Relaxed structures: Cmcm Y3Ge4(001) on I4mm BaSrTi2O6(100) [perovskite (110)]

4 cells of Y3Ge4(001) on 2 of BaSrTi2O6(100), with [100] along [001]; the film is strained by +4.9% and −2.5% in the plane and −0.4% along its normal. The learned potential PET-MAD placed the film on the substrate, for up to three pairs of terminations. DFT then relaxed up to 6 Å on each side of the interface, with the rest of the substrate held and the rest of the film rigid, and the same atoms of each slab alone.

The interface (14 Ba, 32 Ge, 84 O, 14 Sr, 28 Ti and 24 Y atoms), relaxed in r2SCAN+rVV10:
196
Lattice="0 7.928 0 -11.1542 0 0 0 0 48" pbc="T T F"
O -9.947 2.054 7.363
O -4.37 2.054 7.363
O -6.817 5.779 7.362
O -1.24 5.779 7.362
Ba -5.58 7.88 8.285
Ba -0.003 7.88 8.285
O -8.384 7.865 8.408
O -2.807 7.865 8.408
Ti -8.642 1.963 8.523
Ti -3.065 1.963 8.523
O -8.35 3.895 8.522
Sr -5.607 3.917 8.534
O -2.773 3.895 8.522
Sr -0.029 3.917 8.534
Ti -8.114 5.895 8.531
Ti -2.537 5.895 8.531
O -6.813 1.905 9.738
O -1.236 1.905 9.738
O -9.941 5.858 9.717
O -4.364 5.858 9.717
O -9.657 1.866 10.012
O -4.08 1.866 10.012
O -7.092 5.955 10.018
O -1.515 5.955 10.018
Ti -5.639 1.982 11.248
Ti -0.062 1.982 11.248
O -5.588 3.871 11.244
O -0.011 3.871 11.244
Ti -11.102 5.98 11.245
Ti -5.525 5.98 11.245
Ba -8.38 3.931 11.289
Ba -2.803 3.931 11.289
O -11.138 7.843 11.255
O -5.561 7.843 11.255
Sr -8.358 7.917 11.28
Sr -2.781 7.917 11.28
O -9.756 1.908 12.651
O -6.975 1.908 12.651
O -4.179 1.908 12.651
O -1.398 1.908 12.651
O -9.764 5.872 12.658
O -6.968 5.872 12.658
O -4.186 5.872 12.658
O -1.391 5.872 12.658
Ti -8.366 1.984 14.048
Ti -2.788 1.984 14.048
O -8.366 3.88 14.048
O -2.788 3.88 14.048
Sr -5.577 3.954 14.048
Sr 0 3.954 14.048
Ti -8.366 5.948 14.048
Ti -2.788 5.948 14.048
O -8.366 7.844 14.048
O -2.788 7.844 14.048
Ba -5.577 7.895 14.048
Ba 0 7.895 14.048
O -9.756 1.908 15.446
O -6.975 1.908 15.446
O -4.179 1.908 15.446
O -1.398 1.908 15.446
O -9.764 5.872 15.439
O -6.968 5.872 15.439
O -4.186 5.872 15.439
O -1.391 5.872 15.439
Ti -5.577 1.984 16.837
Ti 0 1.984 16.837
Ba -8.366 3.931 16.837
O -5.577 3.88 16.837
Ba -2.788 3.931 16.837
O 0 3.88 16.837
Ti -5.577 5.948 16.837
Ti 0 5.948 16.837
O -5.577 7.844 16.837
O 0 7.844 16.837
Sr -8.366 7.918 16.837
Sr -2.788 7.918 16.837
O -9.756 1.908 18.228
O -6.975 1.908 18.228
O -4.179 1.908 18.228
O -1.398 1.908 18.228
O -9.764 5.872 18.235
O -6.968 5.872 18.235
O -4.186 5.872 18.235
O -1.391 5.872 18.235
Ti -8.366 1.984 19.625
Ti -2.788 1.984 19.625
O -8.366 3.88 19.625
O -2.788 3.88 19.625
Sr -5.577 3.954 19.625
Sr 0 3.954 19.625
Ti -8.366 5.948 19.625
Ti -2.788 5.948 19.625
O -8.366 7.844 19.625
O -2.788 7.844 19.625
Ba -5.577 7.895 19.625
Ba 0 7.895 19.625
O -1.339 1.925 21.013
O -4.232 5.894 21.017
O -9.702 1.895 21.096
O -6.983 1.914 21.09
O -4.159 1.895 21.112
O -9.76 5.895 21.085
O -7.022 5.908 21.106
O -1.414 5.918 21.135
Ti -11.128 1.923 22.333
Ba -2.797 3.908 22.319
Sr -2.811 7.872 22.288
Ti -5.598 1.919 22.441
Ba -8.351 3.916 22.441
Ti -11.139 5.901 22.424
Ti -5.607 5.901 22.379
Sr -8.346 7.886 22.357
O -11.105 3.904 22.46
O -5.604 3.921 22.455
O -11.11 7.878 22.515
O -5.625 7.873 22.499
O -1.385 1.954 23.703
O -4.116 5.904 23.693
O -9.643 5.921 23.942
O -9.786 1.962 24.045
O -6.981 1.95 23.981
O -4.326 1.969 23.959
O -1.171 5.822 24.066
O -6.84 5.873 24.071
Ti -2.693 1.878 24.927
O -2.756 7.877 24.938
Ti -2.861 5.838 24.969
O -2.818 3.912 25.054
Ti -8.396 1.946 25.232
Sr -0.167 3.791 25.198
Sr -5.493 3.952 25.185
Ti -8.378 5.906 25.226
Ba -5.481 7.845 25.363
Ba -0.053 7.894 25.351
O -8.211 3.931 25.53
O -8.234 7.899 25.515
O -1.645 1.959 26.411
O -3.869 5.924 26.494
O -9.243 1.951 26.946
O -9.288 5.933 26.896
Y -8.555 3.957 27.828
Y -8.531 7.899 27.86
Ge -5.903 2.007 28.162
Y -2.592 1.997 28.286
Ge -6.191 5.927 28.333
Y -2.959 5.96 28.399
Ge -0.578 4.192 28.511
Ge -0.609 7.752 28.593
Ge -7.73 1.994 30.179
Y -5.303 0.017 30.331
Ge -7.779 5.94 30.28
Y -10.792 2 30.419
Y -5.287 3.965 30.359
Ge -2.179 3.982 30.438
Ge -2.208 0.011 30.47
Y -10.781 5.955 30.615
Ge -6.1 1.989 32.342
Ge -6.1 5.962 32.364
Ge -0.512 0.059 32.479
Ge -0.517 3.933 32.473
Y -8.388 0.034 32.55
Y -2.88 1.995 32.598
Y -8.387 3.952 32.556
Y -2.88 5.956 32.605
Ge -4.729 0.017 33.95
Ge -10.306 1.999 33.95
Ge -4.729 3.981 33.95
Ge -10.306 5.963 33.95
Y -6.587 1.978 35.337
Y -1.01 3.96 35.337
Y -6.587 5.942 35.337
Y -1.01 7.924 35.337
Ge -8.919 0.012 35.488
Ge -3.342 1.994 35.488
Ge -8.919 3.976 35.488
Ge -3.342 5.958 35.488
Y -4.216 0.007 37.435
Y -9.793 1.989 37.435
Y -4.216 3.971 37.435
Y -9.793 5.953 37.435
Ge -7.207 0.002 37.5
Ge -1.63 1.984 37.5
Ge -7.207 3.966 37.5
Ge -1.63 5.948 37.5
Ge -8.874 0.004 39.561
Y -0.953 0.006 39.638
Y -6.53 1.988 39.638
Ge -3.297 1.986 39.561
Ge -8.874 3.968 39.561
Y -0.953 3.97 39.638
Ge -3.297 5.95 39.561
Y -6.53 5.952 39.638
Ge -4.33 0.006 40.688
Ge -9.907 1.988 40.688
Ge -4.33 3.97 40.688
Ge -9.907 5.952 40.688

The strained slab of Cmcm Y3Ge4(001) alone (32 Ge and 24 Y atoms), relaxed in r2SCAN+rVV10:
56
Lattice="0 7.928 0 -11.1542 0 0 0 0 25.6" pbc="T T F"
Y -8.333 0.002 6.636
Ge -0.597 -0.001 6.625
Ge -6.174 1.981 6.625
Y -2.756 1.984 6.636
Y -8.333 3.966 6.636
Ge -0.597 3.963 6.625
Ge -6.174 5.945 6.625
Y -2.756 5.948 6.636
Y -5.247 0.001 8.681
Ge -2.208 0.002 8.662
Y -10.824 1.983 8.681
Ge -7.785 1.984 8.662
Y -5.247 3.965 8.681
Ge -2.208 3.966 8.662
Y -10.824 5.947 8.681
Ge -7.785 5.948 8.662
Ge -0.454 0.001 10.72
Ge -6.031 1.983 10.72
Ge -0.454 3.965 10.72
Ge -6.031 5.947 10.72
Y -8.373 0.002 10.852
Y -2.796 1.984 10.852
Y -8.373 3.966 10.852
Y -2.796 5.948 10.852
Ge -4.695 0.006 12.226
Ge -10.272 1.988 12.226
Ge -4.695 3.97 12.226
Ge -10.272 5.952 12.226
Y -6.553 1.968 13.614
Y -0.976 3.95 13.614
Y -6.553 5.932 13.614
Y -0.976 7.914 13.614
Ge -8.885 0.002 13.765
Ge -3.308 1.984 13.765
Ge -8.885 3.966 13.765
Ge -3.308 5.948 13.765
Y -9.759 1.979 15.712
Y -4.182 3.961 15.712
Y -9.759 5.943 15.712
Y -4.182 7.925 15.712
Ge -1.596 1.973 15.777
Ge -7.173 3.955 15.777
Ge -1.596 5.937 15.777
Ge -7.173 7.919 15.777
Ge -3.263 1.975 17.837
Ge -8.84 3.957 17.837
Ge -3.263 5.939 17.837
Ge -8.84 7.921 17.837
Y -6.496 1.978 17.914
Y -0.919 3.96 17.914
Y -6.496 5.942 17.914
Y -0.919 7.924 17.914
Ge -9.873 1.977 18.964
Ge -4.296 3.959 18.964
Ge -9.873 5.941 18.964
Ge -4.296 7.923 18.964

The interface (14 Ba, 32 Ge, 84 O, 14 Sr, 28 Ti and 24 Y atoms), relaxed in r2SCAN+rVV10:
196
Lattice="0 7.928 0 -11.1542 0 0 0 0 46.08" pbc="T T F"
O -9.947 2.054 6.544
O -4.37 2.054 6.544
O -6.817 5.779 6.543
O -1.24 5.779 6.543
Ba -5.58 7.88 7.466
Ba -0.003 7.88 7.466
O -8.384 7.865 7.588
O -2.807 7.865 7.588
Ti -8.642 1.963 7.704
Ti -3.065 1.963 7.704
O -8.35 3.895 7.703
Sr -5.607 3.917 7.715
O -2.773 3.895 7.703
Sr -0.029 3.917 7.715
Ti -8.114 5.895 7.712
Ti -2.537 5.895 7.712
O -6.813 1.905 8.918
O -1.236 1.905 8.918
O -9.941 5.858 8.898
O -4.364 5.858 8.898
O -9.657 1.866 9.193
O -4.08 1.866 9.193
O -7.092 5.955 9.199
O -1.515 5.955 9.199
Ti -5.639 1.982 10.428
Ti -0.062 1.982 10.428
O -5.588 3.871 10.425
O -0.011 3.871 10.425
Ti -11.102 5.98 10.425
Ti -5.525 5.98 10.425
O -11.138 7.843 10.436
O -5.561 7.843 10.436
Ba -8.38 3.931 10.469
Ba -2.803 3.931 10.469
Sr -8.358 7.917 10.46
Sr -2.781 7.917 10.46
O -9.756 1.908 11.831
O -6.975 1.908 11.831
O -4.179 1.908 11.831
O -1.398 1.908 11.831
O -9.764 5.872 11.838
O -6.968 5.872 11.838
O -4.186 5.872 11.838
O -1.391 5.872 11.838
Ti -8.366 1.984 13.229
Ti -2.788 1.984 13.229
O -8.366 3.88 13.229
O -2.788 3.88 13.229
Sr -5.577 3.954 13.229
Sr 0 3.954 13.229
Ti -8.366 5.948 13.229
Ti -2.788 5.948 13.229
O -8.366 7.844 13.229
O -2.788 7.844 13.229
Ba -5.577 7.895 13.229
Ba 0 7.895 13.229
O -9.756 1.908 14.627
O -6.975 1.908 14.627
O -4.179 1.908 14.627
O -1.398 1.908 14.627
O -9.764 5.872 14.62
O -6.968 5.872 14.62
O -4.186 5.872 14.62
O -1.391 5.872 14.62
Ti -5.577 1.984 16.017
Ti 0 1.984 16.017
Ba -8.366 3.931 16.017
O -5.577 3.88 16.017
Ba -2.788 3.931 16.017
O 0 3.88 16.017
Ti -5.577 5.948 16.017
Ti 0 5.948 16.017
O -5.577 7.844 16.017
O 0 7.844 16.017
Sr -8.366 7.918 16.017
Sr -2.788 7.918 16.017
O -9.756 1.908 17.408
O -6.975 1.908 17.408
O -4.179 1.908 17.408
O -1.398 1.908 17.408
O -9.764 5.872 17.415
O -6.968 5.872 17.415
O -4.186 5.872 17.415
O -1.391 5.872 17.415
Ti -8.366 1.984 18.806
Ti -2.788 1.984 18.806
O -8.366 3.88 18.806
O -2.788 3.88 18.806
Sr -5.577 3.954 18.806
Sr 0 3.954 18.806
Ti -8.366 5.948 18.806
Ti -2.788 5.948 18.806
O -8.366 7.844 18.806
O -2.788 7.844 18.806
Ba -5.577 7.895 18.806
Ba 0 7.895 18.806
O -9.735 1.901 20.229
O -4.2 1.898 20.203
O -9.745 5.878 20.222
O -4.211 5.893 20.196
O -7.002 1.9 20.293
O -1.389 1.906 20.262
O -7.001 5.896 20.29
O -1.386 5.903 20.261
Ba -2.78 3.927 21.504
Sr -2.832 7.903 21.489
Ti -11.132 1.931 21.552
Ti -5.612 1.98 21.608
O -11.085 3.893 21.596
Ba -8.324 3.92 21.64
O -5.563 3.883 21.606
Ti -11.129 5.916 21.555
Ti -5.618 5.944 21.612
O -11.097 7.859 21.623
Sr -8.354 7.897 21.567
O -5.629 7.848 21.683
O -4.052 1.881 22.862
O -4.051 5.916 22.856
O -9.604 1.897 23.043
O -9.604 5.916 23.041
O -1.162 1.937 23.119
O -1.16 5.825 23.128
O -6.807 1.985 23.234
O -6.801 5.805 23.238
Ti -2.818 5.947 24.147
Ti -2.819 2.001 24.154
Sr -11.149 3.903 24.196
O -2.621 3.877 24.198
O -2.643 7.84 24.179
Ti -8.383 1.926 24.443
Ti -8.384 5.901 24.443
Ba -11.132 7.872 24.356
Sr -5.491 3.921 24.624
O -8.265 7.863 24.641
Ba -5.487 7.881 24.633
O -8.355 3.9 24.691
O -3.934 1.965 25.604
O -3.929 5.778 25.593
O -9.6 1.892 25.892
O -9.602 5.902 25.889
Y -9.173 3.901 27.049
Y -9.152 7.864 27.142
Ge -6.791 1.942 27.185
Ge -6.79 5.856 27.183
Ge -1.085 3.89 27.407
Ge -1.132 7.854 27.49
Y -3.493 5.868 27.645
Y -3.49 1.916 27.653
Ge -5.761 7.861 28.392
Ge -5.724 3.898 28.452
Ge -0.085 1.911 28.808
Ge -0.083 5.873 28.807
Y -7.359 1.917 30.151
Y -7.36 5.877 30.15
Y -1.752 3.894 30.349
Ge -9.577 3.903 30.42
Ge -9.578 7.868 30.421
Y -1.746 7.857 30.381
Ge -4.024 1.92 30.536
Ge -4.024 5.887 30.533
Y -10.537 1.925 32.431
Ge -2.399 1.902 32.428
Ge -7.976 3.884 32.428
Y -4.96 3.907 32.431
Y -10.537 5.889 32.431
Ge -2.399 5.866 32.428
Ge -7.976 7.848 32.428
Y -4.96 7.871 32.431
Ge -4.106 1.932 34.439
Ge -9.683 3.914 34.439
Ge -4.106 5.896 34.439
Ge -9.683 7.878 34.439
Y -7.348 1.923 34.591
Y -1.771 3.905 34.591
Y -7.348 5.886 34.591
Y -1.771 7.869 34.591
Ge -11.056 1.928 35.961
Ge -5.479 3.91 35.961
Ge -11.056 5.892 35.961
Ge -5.479 7.874 35.961
Y -3.68 1.924 37.367
Y -9.257 3.906 37.367
Y -3.68 5.888 37.367
Y -9.257 7.87 37.367
Ge -6.917 1.926 37.487
Ge -1.34 3.908 37.487
Ge -6.917 5.89 37.487
Ge -1.34 7.872 37.487
Y -0.548 1.926 39.459
Y -6.126 3.908 39.459
Y -0.548 5.89 39.459
Y -6.126 7.872 39.459
Ge -8.422 1.919 39.568
Ge -2.845 3.901 39.568
Ge -8.422 5.883 39.568
Ge -2.845 7.865 39.568

The strained slab of Cmcm Y3Ge4(001) alone (32 Ge and 24 Y atoms), relaxed in r2SCAN+rVV10:
56
Lattice="0 7.928 0 -11.1542 0 0 0 0 25.6" pbc="T T F"
Ge -7.287 1.913 6.54
Ge -1.711 3.895 6.539
Ge -7.287 5.877 6.54
Ge -1.71 7.859 6.539
Y -3.865 1.913 7.133
Y -9.442 3.895 7.133
Y -3.865 5.877 7.133
Y -9.442 7.859 7.133
Ge -0.57 1.913 7.623
Ge -6.147 3.895 7.624
Ge -0.57 5.877 7.623
Ge -6.147 7.859 7.624
Y -7.323 1.915 9.697
Y -1.746 3.897 9.697
Y -7.324 5.879 9.697
Y -1.746 7.861 9.697
Ge -4.009 1.928 9.981
Ge -9.586 3.91 9.981
Ge -4.009 5.892 9.981
Ge -9.586 7.874 9.981
Y -10.494 1.928 11.885
Ge -2.357 1.905 11.883
Ge -7.934 3.887 11.883
Y -4.917 3.91 11.885
Y -10.494 5.892 11.885
Ge -2.357 5.869 11.883
Ge -7.934 7.851 11.883
Y -4.917 7.874 11.885
Ge -4.063 1.935 13.894
Ge -9.64 3.917 13.894
Ge -4.063 5.899 13.894
Ge -9.64 7.881 13.894
Y -7.306 1.926 14.045
Y -1.729 3.908 14.045
Y -7.306 5.89 14.045
Y -1.729 7.872 14.045
Ge -11.013 1.931 15.416
Ge -5.436 3.913 15.416
Ge -11.013 5.895 15.416
Ge -5.436 7.877 15.416
Y -3.637 1.927 16.821
Y -9.214 3.909 16.821
Y -3.637 5.891 16.821
Y -9.214 7.873 16.821
Ge -6.874 1.93 16.941
Ge -1.297 3.912 16.941
Ge -6.874 5.894 16.941
Ge -1.297 7.875 16.941
Y -0.506 1.93 18.913
Y -6.083 3.912 18.913
Y -0.506 5.894 18.913
Y -6.083 7.876 18.913
Ge -8.379 1.922 19.022
Ge -2.802 3.904 19.022
Ge -8.379 5.886 19.022
Ge -2.802 7.868 19.022

The interface (14 Ba, 32 Ge, 84 O, 14 Sr, 28 Ti and 24 Y atoms), relaxed in r2SCAN+rVV10:
196
Lattice="0 7.928 0 -11.1542 0 0 0 0 46.08" pbc="T T F"
O -9.947 2.054 6.653
O -4.37 2.054 6.653
O -6.817 5.779 6.652
O -1.24 5.779 6.652
Ba -5.58 7.88 7.575
Ba -0.003 7.88 7.575
O -8.384 7.865 7.698
O -2.807 7.865 7.698
Ti -8.642 1.963 7.813
Ti -3.065 1.963 7.813
O -8.35 3.895 7.812
Sr -5.607 3.917 7.824
O -2.773 3.895 7.812
Sr -0.029 3.917 7.824
Ti -8.114 5.895 7.821
Ti -2.537 5.895 7.821
O -6.813 1.905 9.028
O -1.236 1.905 9.028
O -9.941 5.858 9.007
O -4.364 5.858 9.007
O -9.657 1.866 9.302
O -4.08 1.866 9.302
O -7.092 5.955 9.308
O -1.515 5.955 9.308
Ti -5.639 1.982 10.538
Ti -0.062 1.982 10.538
O -5.588 3.871 10.534
O -0.011 3.871 10.534
Ti -11.102 5.98 10.535
Ti -5.525 5.98 10.535
O -11.138 7.843 10.545
O -5.561 7.843 10.545
Ba -8.38 3.931 10.579
Ba -2.803 3.931 10.579
Sr -8.358 7.917 10.57
Sr -2.781 7.917 10.57
O -9.756 1.908 11.94
O -6.975 1.908 11.94
O -4.179 1.908 11.94
O -1.398 1.908 11.94
O -9.764 5.872 11.948
O -6.968 5.872 11.948
O -4.186 5.872 11.948
O -1.391 5.872 11.948
Ti -8.366 1.984 13.338
Ti -2.788 1.984 13.338
O -8.366 3.88 13.338
O -2.788 3.88 13.338
Sr -5.577 3.954 13.338
Sr 0 3.954 13.338
Ti -8.366 5.948 13.338
Ti -2.788 5.948 13.338
O -8.366 7.844 13.338
O -2.788 7.844 13.338
Ba -5.577 7.895 13.338
Ba 0 7.895 13.338
O -9.756 1.908 14.736
O -6.975 1.908 14.736
O -4.179 1.908 14.736
O -1.398 1.908 14.736
O -9.764 5.872 14.729
O -6.968 5.872 14.729
O -4.186 5.872 14.729
O -1.391 5.872 14.729
Ti -5.577 1.984 16.127
Ti 0 1.984 16.127
Ba -8.366 3.931 16.127
O -5.577 3.88 16.127
Ba -2.788 3.931 16.127
O 0 3.88 16.127
Ti -5.577 5.948 16.127
Ti 0 5.948 16.127
O -5.577 7.844 16.127
O 0 7.844 16.127
Sr -8.366 7.918 16.127
Sr -2.788 7.918 16.127
O -9.756 1.908 17.518
O -6.975 1.908 17.518
O -4.179 1.908 17.518
O -1.398 1.908 17.518
O -9.764 5.872 17.525
O -6.968 5.872 17.525
O -4.186 5.872 17.525
O -1.391 5.872 17.525
Ti -8.366 1.984 18.915
Ti -2.788 1.984 18.915
O -8.366 3.88 18.915
O -2.788 3.88 18.915
Sr -5.577 3.954 18.915
Sr 0 3.954 18.915
Ti -8.366 5.948 18.915
Ti -2.788 5.948 18.915
O -8.366 7.844 18.915
O -2.788 7.844 18.915
Ba -5.577 7.895 18.915
Ba 0 7.895 18.915
O -6.966 1.902 20.33
O -9.76 5.891 20.338
O -9.725 1.894 20.359
O -4.177 1.87 20.355
O -1.395 1.894 20.356
O -7.01 5.909 20.415
O -4.22 5.917 20.354
O -1.409 5.914 20.375
Ti -11.139 1.92 21.68
Ti -5.592 1.982 21.655
O -11.13 3.902 21.659
Ba -8.356 3.946 21.699
O -5.561 3.889 21.655
Ba -2.786 3.916 21.653
Ti -5.592 5.924 21.715
Ti -0.004 5.92 21.659
O -11.101 7.853 21.746
Sr -8.36 7.914 21.662
Sr -2.804 7.901 21.652
O -5.665 7.836 21.85
O -4.204 1.924 23.121
O -7.002 2.065 23.091
O -4.126 5.868 23.079
O -9.752 1.948 23.196
O -1.279 1.916 23.181
O -9.677 5.848 23.21
O -1.224 5.853 23.225
O -6.88 5.666 23.464
Sr -0.037 3.897 24.18
Ti -2.867 1.961 24.343
O -2.679 3.874 24.349
Ti -2.841 5.929 24.344
O -2.69 7.838 24.283
Ti -8.23 1.933 24.401
Ba -11.106 7.876 24.489
O -8.291 7.898 24.451
Ti -8.413 5.963 24.551
Sr -5.353 3.91 24.778
Ba -5.469 7.845 24.779
O -8.786 3.749 25.022
O -6.731 2.047 25.655
O -3.828 1.881 25.889
O -3.873 5.795 25.857
O -9.496 6.119 26.156
Ge -1.231 3.753 27.166
Y -9.297 4.085 27.202
Ge -7.381 1.732 27.33
Ge -6.829 5.689 27.275
Ge -1.375 7.698 27.381
Y -3.501 1.78 27.999
Y -3.599 5.751 27.996
Y -9.231 7.497 27.974
Ge -0.099 1.766 28.212
Ge -5.765 3.672 28.313
Ge -5.899 7.772 28.274
Ge -0.517 5.701 28.545
Ge -9.845 1.76 30.293
Ge -4.229 3.769 30.328
Ge -9.828 5.684 30.283
Y -6.82 5.717 30.328
Ge -4.278 7.726 30.345
Y -6.811 1.778 30.389
Y -1.238 3.697 30.408
Y -1.273 7.715 30.452
Ge -0.375 1.75 32.342
Ge -5.952 3.732 32.342
Ge -0.375 5.714 32.342
Ge -5.952 7.696 32.342
Y -3.617 1.759 32.493
Y -9.194 3.741 32.493
Y -3.617 5.723 32.493
Y -9.194 7.705 32.493
Ge -7.318 1.745 33.863
Ge -1.741 3.727 33.863
Ge -7.318 5.709 33.863
Ge -1.741 7.691 33.863
Y -11.054 1.749 35.257
Y -5.477 3.731 35.257
Y -11.054 5.713 35.257
Y -5.477 7.695 35.257
Ge -3.127 1.751 35.374
Ge -8.704 3.733 35.374
Ge -3.127 5.715 35.374
Ge -8.704 7.697 35.374
Ge -4.872 1.749 37.428
Y -7.927 1.751 37.42
Ge -10.45 3.731 37.428
Y -2.35 3.733 37.42
Y -7.927 5.715 37.42
Ge -4.872 5.713 37.428
Ge -10.45 7.695 37.428
Y -2.35 7.697 37.42
Y -11.013 1.753 39.463
Ge -3.258 1.753 39.465
Ge -8.835 3.735 39.465
Y -5.436 3.735 39.463
Y -11.013 5.717 39.463
Ge -3.258 5.717 39.465
Ge -8.835 7.698 39.465
Y -5.436 7.699 39.463

The strained slab of Cmcm Y3Ge4(001) alone (32 Ge and 24 Y atoms), relaxed in r2SCAN+rVV10:
56
Lattice="0 7.928 0 -11.1542 0 0 0 0 25.6" pbc="T T F"
Ge -7.185 1.753 6.825
Ge -1.572 3.735 6.782
Ge -7.185 5.717 6.825
Ge -1.572 7.699 6.782
Ge -0.312 1.753 7.638
Ge -5.86 3.735 7.578
Ge -0.312 5.717 7.639
Ge -5.86 7.699 7.578
Y -9.205 3.736 7.748
Y -9.205 7.7 7.748
Y -3.599 1.754 7.761
Y -3.599 5.718 7.761
Ge -9.903 1.756 9.858
Y -6.883 1.752 9.924
Ge -4.337 3.738 9.852
Y -1.316 3.734 9.929
Ge -9.903 5.72 9.858
Y -6.883 5.716 9.924
Ge -4.337 7.702 9.852
Y -1.316 7.698 9.929
Ge -0.42 1.748 11.872
Ge -5.997 3.73 11.872
Ge -0.42 5.712 11.872
Ge -5.997 7.694 11.872
Y -3.662 1.757 12.023
Y -9.239 3.739 12.023
Y -3.662 5.721 12.023
Y -9.239 7.703 12.023
Ge -7.362 1.743 13.394
Ge -1.785 3.725 13.394
Ge -7.362 5.707 13.394
Ge -1.785 7.689 13.394
Y -11.099 1.747 14.788
Y -5.521 3.729 14.788
Y -11.099 5.711 14.788
Y -5.521 7.693 14.788
Ge -3.172 1.749 14.904
Ge -8.749 3.731 14.904
Ge -3.172 5.713 14.904
Ge -8.749 7.695 14.904
Y -7.972 1.749 16.95
Ge -4.917 1.747 16.958
Ge -10.494 3.729 16.958
Y -2.395 3.731 16.95
Y -7.972 5.713 16.95
Ge -4.917 5.711 16.958
Ge -10.494 7.693 16.958
Y -2.395 7.695 16.95
Y -11.057 1.751 18.994
Ge -3.303 1.75 18.996
Ge -8.88 3.732 18.996
Y -5.48 3.733 18.994
Y -11.057 5.715 18.994
Ge -3.303 5.714 18.996
Ge -8.88 7.696 18.996
Y -5.48 7.697 18.994
